Relaxed point defects in In5P3S3 (Cm)

Each is one defect in a periodic cell, named by the atoms that it adds and removes. Nearby atoms may have rearranged, and its site needn't be the most stable one. Unless it was free, the lattice is the bulk crystal's, which may come from another functional.

One S vacancy (In30P18S17), relaxed in r2SCAN+rVV10:
65
Lattice="-10.516 -6.113 0.047 -10.516 6.113 0.047 -16.2994 0 -13.258" pbc="T T T"
In -26.629 -1.923 -13.154
P -19.866 -2.049 -10.789
S -30.308 -0.034 -10.769
S -16.339 0 -10.786
P -26.884 2.035 -10.755
P -19.847 2.035 -10.811
P -23.394 4.063 -10.786
P -23.385 -4.019 -10.714
S -23.375 -0.094 -10.683
P -26.647 -2.046 -10.566
In -21.002 -4.141 -9.915
In -17.512 -2.023 -9.89
In -24.507 1.977 -9.897
In -17.482 2.063 -9.938
In -21.016 4.086 -9.934
In -21.013 0.01 -9.777
In -13.993 0.019 -9.828
In -27.99 -0.037 -9.733
In -24.332 -2.049 -9.284
S -21.042 -4.119 -7.419
S -17.503 -1.969 -7.381
S -24.531 1.951 -7.376
S -17.696 1.986 -7.417
S -21.094 4.145 -7.421
P -20.754 -0.094 -7.294
P -27.697 0.005 -7.254
P -13.692 0.031 -7.326
In -22.443 -1.958 -6.948
In -18.63 -4.154 -6.684
In -15.068 -1.989 -6.666
In -22.084 1.919 -6.663
In -18.684 4.241 -6.653
In -15.402 1.643 -6.579
P -22.357 -2.022 -4.312
S -11.732 0.005 -4.154
P -18.779 -4.064 -4.134
P -15.226 -2.02 -4.103
S -25.786 0.02 -4.107
S -18.746 0.027 -4.129
P -22.274 2.056 -4.107
P -15.299 2.069 -4.104
P -18.805 4.084 -4.106
In -19.994 -2.005 -3.344
In -12.89 2.056 -3.306
In -16.422 -4.064 -3.228
In -12.865 -2.004 -3.175
In -19.931 2.021 -3.176
In -16.453 4.14 -3.213
In -23.435 -0.015 -3.148
In -16.435 -0.003 -3.085
In -9.416 0.021 -3.126
S -9.428 4.141 -0.86
S -5.879 -1.962 -0.768
P -2.002 0.003 -0.78
S -12.901 1.996 -0.803
S -5.869 2.001 -0.778
S -9.367 -4.132 -0.723
S -12.79 -1.965 -0.672
P -8.991 0.044 -0.67
P -16.038 0.001 -0.63
In -13.931 -4.16 -0.056
In -3.432 -1.918 -0.079
In -10.474 1.955 -0.056
In -17.52 -1.925 -0.04
In -17.454 1.956 0.048
